Relaxed surfaces of Y2Al2PtOs (Pmc21)

Miller indices refer to the conventional cell with roughly a = 4.2 Å, b = 7.9 Å, c = 6.9 Å. A slab's termination, or an adsorbate's site, needn't be the most stable one. Unless it was free, the lattice is the bulk crystal's, which may come from another functional.

A (011) slab (8 Al, 4 Os, 4 Pt and 8 Y atoms), relaxed in r2SCAN with the first 12 atoms held:
24
Lattice="4.2403 0 0 0 10.5276 0 0 0 24.1825" pbc="T T F"
Al 2.12 0.23 9.865
Pt 0 6.259 10.017
Al 2.12 4.742 10.521
Y 0 2.46 10.992
Y 2.12 7.963 11.318
Pt 0 10.052 11.299
Os 2.12 3.452 12.864
Y 0 5.554 12.884
Y 2.12 0.58 13.165
Al 0 8.712 13.644
Os 2.12 7.273 14.122
Al 0 2.782 14.225
Y 0 1.01 7.669
Os 2.12 9.362 7.878
Y 2.12 6.62 7.968
Al 0 4.116 8.496
Os 2.12 2.703 8.947
Al 0 8.729 8.988
Al 2.12 4.793 15.086
Pt 0 0.262 15.307
Al 2.12 9.341 15.613
Y 0 6.972 16.108
Pt 0 4.105 16.322
Y 2.12 1.997 16.418

A (010) slab (8 Al, 4 Os, 4 Pt and 8 Y atoms), relaxed in r2SCAN:
24
Lattice="4.2403 0 0 0 6.917 0 0 0 30.0158" pbc="T T F"
Y 2.12 3.634 7.723
Pt 0 1.637 8.271
Al 0 5.978 8.689
Al 2.12 0.937 9.533
Os 2.12 5.311 9.925
Y 0 3.273 10.528
Y 0 6.744 11.641
Os 2.12 1.86 12.067
Al 2.12 4.422 12.517
Al 0 2.455 13.482
Pt 0 5.033 13.972
Y 2.12 0.219 14.458
Y 2.12 3.677 15.558
Pt 0 1.574 16.043
Al 0 5.913 16.534
Al 2.12 0.963 17.499
Os 2.12 5.319 17.948
Y 0 3.286 18.375
Y 0 6.731 19.488
Os 2.12 1.852 20.091
Al 2.12 4.395 20.483
Al 0 2.52 21.327
Pt 0 5.095 21.744
Y 2.12 0.176 22.292

A (001) slab (8 Al, 4 Os, 4 Pt and 8 Y atoms), relaxed in r2SCAN with the first 10 atoms held:
24
Lattice="4.2403 0 0 0 7.9363 0 0 0 28.7314" pbc="T T F"
Al 2.12 2.483 11.849
Pt 0 1.009 12.467
Os 2.12 4.996 12.768
Al 0 6.394 13.354
Y 0 3.423 14.164
Y 2.12 0.578 14.567
Al 2.12 5.453 15.308
Pt 0 6.928 15.925
Os 2.12 2.941 16.227
Al 0 1.542 16.813
Y 2.12 0.56 7.813
Al 2.12 5.286 8.531
Pt 0 6.895 8.962
Os 2.12 2.811 9.356
Al 0 1.506 9.866
Y 0 4.407 10.675
Y 2.12 7.327 11.077
Y 0 4.526 17.589
Y 2.12 7.424 18.056
Al 2.12 2.521 18.798
Pt 0 1.085 19.344
Os 2.12 4.994 19.682
Al 0 6.484 20.126
Y 0 3.569 20.9

A (102) slab (16 Al, 8 Os, 8 Pt and 16 Y atoms), relaxed in r2SCAN with the first 24 atoms held:
48
Lattice="7.9363 0 0 0 10.9437 0 0 0 24.9141" pbc="T T F"
Pt 6.928 4.475 10.33
Pt 1.009 9.947 10.33
Y 7.358 1.504 10.618
Y 0.578 6.976 10.618
Al 1.542 3.914 11.018
Al 6.394 9.386 11.018
Al 2.483 1.036 11.192
Al 5.453 6.508 11.192
Y 4.513 3.402 11.646
Y 3.423 8.874 11.646
Os 4.996 0.455 11.904
Os 2.941 5.927 11.904
Pt 1.009 2.289 13.01
Pt 6.928 7.761 13.01
Y 7.358 4.79 13.298
Y 0.578 10.262 13.298
Al 6.394 1.728 13.698
Al 1.542 7.2 13.698
Al 2.483 4.322 13.872
Al 5.453 9.794 13.872
Y 3.423 1.216 14.326
Y 4.513 6.688 14.326
Os 4.996 3.741 14.584
Os 2.941 9.213 14.584
Pt 6.983 1.267 7.906
Y 0.602 3.731 7.946
Pt 0.953 6.738 7.906
Y 7.335 9.203 7.946
Al 1.513 0.736 8.442
Al 6.423 6.208 8.442
Al 5.345 3.184 8.52
Al 2.591 8.656 8.52
Y 4.495 0.185 9.015
Y 3.442 5.657 9.015
Os 2.892 2.705 9.217
Os 5.045 8.177 9.217
Pt 6.915 0.072 15.717
Pt 1.021 5.544 15.717
Y 0.606 2.593 15.983
Y 7.33 8.065 15.983
Al 6.456 5.105 16.266
Al 1.48 10.576 16.266
Al 5.416 2.01 16.418
Al 2.52 7.482 16.418
Os 3.008 1.501 16.997
Y 3.501 4.487 16.963
Os 4.928 6.973 16.997
Y 4.436 9.959 16.963

A (021) slab (12 Al, 6 Os, 6 Pt and 12 Y atoms), relaxed in r2SCAN with the first 12 atoms held:
36
Lattice="4.2403 0 0 0 15.9488 0 0 0 25.164" pbc="T T F"
Al 0 8.32 11.092
Y 0 5.086 11.406
Pt 0 10.815 11.909
Pt 0 14.819 11.88
Os 2.12 7.116 12.014
Os 2.12 3.093 12.075
Y 2.12 12.851 12.581
Al 2.12 9.546 12.88
Y 2.12 0.478 13.298
Al 0 2.905 13.58
Al 2.12 5.068 13.735
Y 0 7.544 14.072
Al 0 2.184 7.75
Y 0 14.988 7.968
Os 2.12 1.11 8.619
Pt 0 4.607 8.625
Pt 0 8.718 8.691
Os 2.12 13.119 8.878
Y 2.12 6.809 9.069
Al 2.12 3.496 9.422
Y 2.12 10.455 9.708
Al 0 12.824 10.14
Al 2.12 15.08 10.296
Y 0 1.537 10.66
Al 0 14.378 14.532
Y 0 11.138 14.789
Pt 0 0.899 15.437
Pt 0 4.89 15.363
Os 2.12 9.02 15.557
Os 2.12 13.185 15.617
Y 2.12 2.865 15.972
Al 2.12 15.641 16.235
Y 2.12 6.469 16.689
Al 0 9.051 16.914
Al 2.12 11.064 17.031
Y 0 13.535 17.41

A (121) slab (16 Al, 8 Os, 8 Pt and 16 Y atoms), relaxed in r2SCAN with the first 24 atoms held:
48
Lattice="8.1133 0 0 -3.681 10.7359 0 0 0 24.7742" pbc="T T F"
Al -1.58 8.728 10.322
Os -0.238 3.947 10.443
Os 4.926 6.683 10.49
Y 2.06 5.835 10.705
Y 4.244 0.35 10.883
Al 7.266 1.49 11.063
Al 1.926 2.715 11.116
Y 5.008 3.812 11.307
Y 3.511 9.014 11.44
Pt 1.345 0.19 11.697
Pt 0.612 8.218 11.675
Al -1.022 6.128 11.779
Al 4.317 6.294 12.995
Os 5.659 1.512 13.115
Os 2.71 4.249 13.163
Y -0.156 3.401 13.377
Y -1.654 8.652 13.555
Al 1.369 9.791 13.736
Al 7.824 0.281 13.788
Y 2.792 1.378 13.979
Y 1.295 6.579 14.112
Pt -1.604 5.783 14.347
Pt 3.561 8.492 14.37
Al 4.875 3.693 14.452
Al 4.291 0.253 7.808
Os 1.987 6.349 7.994
Os -1.006 9.12 8.005
Y 4.215 8.175 8.056
Y 6.445 2.695 8.312
Al 1.458 3.929 8.474
Al 4.069 5.085 8.557
Y -0.811 6.232 8.646
Y 1.308 0.621 8.749
Pt 3.611 2.578 8.922
Pt 2.829 10.644 9.015
Al 1.224 8.519 9.075
Al 2.124 3.904 15.687
Os 0.534 1.823 15.757
Os -0.223 9.905 15.829
Y 5.802 1.058 16.009
Y 4.259 6.235 16.166
Al -0.732 7.487 16.39
Al 1.853 8.602 16.414
Y -2.98 9.849 16.557
Y -0.8 4.179 16.798
Pt 1.4 6.117 16.84
Pt 4.369 3.361 16.853
Al 2.727 1.419 16.995
